Relaxed crystal structures

NaCu3Sn2O6 (C2/m), relaxed in r2SCAN:
{"group": "C2/m", "cell": {"a": 5.594, "b": 9.708, "c": 6.135, "beta": 108.41}, "sites": [["Na", "2a", 0, 0, 0], ["Sn", "4g", 0, 0.3337, 0], ["Cu", "2d", 0.5, 0, 0.5], ["Cu", "4h", 0.5, 0.3103, 0.5], ["O", "4i", 0.435, 0, 0.1869], ["O", "8j", 0.3803, 0.3148, 0.1859]]}

Cs2Sn2O3 (I213), relaxed in r2SCAN:
{"group": "I2_13", "cell": {"a": 9.015}, "sites": [["Cs", "8a", 0.2562, 0.2562, 0.2562], ["Sn", "8a", 0.0234, 0.0234, 0.0234], ["O", "12b", 1.0149, 0, 0.25]]}

K2SnO2 (P212121), relaxed in r2SCAN:
{"group": "P2_12_12_1", "cell": {"a": 5.573, "b": 10.801, "c": 7.226}, "sites": [["K", "4a", 0.2493, -0.0128, 0.1132], ["K", "4a", 0.243, 0.3323, 0.637], ["Sn", "4a", 0.2406, 0.3099, 0.142], ["O", "4a", 0.2367, 0.1805, 0.3408], ["O", "4a", 0.3806, 0.1987, -0.066]]}

K2Cu2SnO4 (C2/c), relaxed in r2SCAN:
{"group": "C2/c", "cell": {"a": 11.707, "b": 6.813, "c": 9.543, "beta": 111.27}, "sites": [["K", "8f", 0.342, 0.1549, 0.3427], ["Cu", "8f", 0.107, 0.161, -0.0017], ["Sn", "4e", 0, 0.1326, 0.25], ["O", "8f", 0.0574, 0.3058, 0.1242], ["O", "8f", 0.8525, 0.9751, 0.1381]]}

Cs2Cu2SnO4 (C2/c), relaxed in r2SCAN:
{"group": "C2/c", "cell": {"a": 12.707, "b": 7.321, "c": 9.729, "beta": 109.87}, "sites": [["Cs", "8f", 0.3372, 0.1524, 0.3375], ["Cu", "8f", 0.0948, 0.1447, 0.0017], ["Sn", "4e", 0, 0.1296, 0.25], ["O", "8f", 0.0595, 0.2891, 0.1303], ["O", "8f", 0.8681, 0.9873, 0.1304]]}

K3AgSn2O6 (P21), relaxed in r2SCAN:
{"group": "P2_1", "cell": {"a": 5.788, "b": 10.155, "c": 7.036, "beta": 87.75}, "sites": [["Ag", "2a", 0.1505, 0.373, 0.7756], ["K", "2a", 0.2358, 0.0501, 0.9043], ["K", "2a", 0.6789, 0.3841, 0.6135], ["K", "2a", 0.7534, 0.0625, 0.6342], ["Sn", "2a", 0.2626, 0.2178, 0.3386], ["Sn", "2a", 0.7685, 0.2214, 0.1659], ["O", "2a", -0.0045, 0.3444, 0.3005], ["O", "2a", 0.0057, 0.084, 0.2638], ["O", "2a", 0.5083, 0.3515, 0.2484], ["O", "2a", 0.5093, 0.0896, 0.2231], ["O", "2a", 0.3196, 0.2056, 0.6105], ["O", "2a", 0.8493, 0.2373, 0.897]]}

K2ZnSnO3 (P213), relaxed in r2SCAN:
{"group": "P2_13", "cell": {"a": 8.372}, "sites": [["K", "4a", 0.2393, 0.2393, 0.2393], ["K", "4a", 0.7696, 0.7696, 0.7696], ["Sn", "4a", 0.0119, 0.0119, 0.0119], ["Zn", "4a", 0.5609, 0.5609, 0.5609], ["O", "12b", 0.9697, 0.0231, 0.2522]]}

Rb2SnO2 (P212121), relaxed in r2SCAN:
{"group": "P2_12_12_1", "cell": {"a": 5.777, "b": 11.275, "c": 7.497}, "sites": [["Rb", "4a", 0.2455, 0.988, 0.1063], ["Rb", "4a", 0.2405, 0.3331, 0.6431], ["Sn", "4a", 0.2441, 0.3077, 0.1395], ["O", "4a", 0.2322, 0.1857, 0.3332], ["O", "4a", 0.4022, 0.2021, 0.9472]]}
